Relaxed surfaces of CCr2Si6Th4Co2Se2 (I4/mmm)

Miller indices refer to the conventional cell with roughly a = 4.0 Å, c = 37.6 Å. A slab's termination, or an adsorbate's site, needn't be the most stable one. Unless it was free, the lattice is the bulk crystal's, which may come from another functional.

A (001) slab (1 C, 2 Co, 2 Cr, 2 Se, 6 Si and 4 Th atoms, net moment 3.8 μB), relaxed in r2SCAN:
17
Lattice="4.021 0 0 0 4.021 0 0 0 32.5022" pbc="T T F"
Se 0 0 7.744
Th 2.011 2.011 8.879
Si 2.011 0 11.153
Si 0 2.011 11.153
Co 2.011 2.011 12.254
Th 0 0 13.596
Si 2.011 2.011 14.611
C 0 0 16.251
Cr 2.011 0 16.251
Cr 0 2.011 16.251
Si 2.011 2.011 17.891
Th 0 0 18.907
Co 2.011 2.011 20.249
Si 2.011 0 21.349
Si 0 2.011 21.349
Th 2.011 2.011 23.623
Se 0 0 24.758
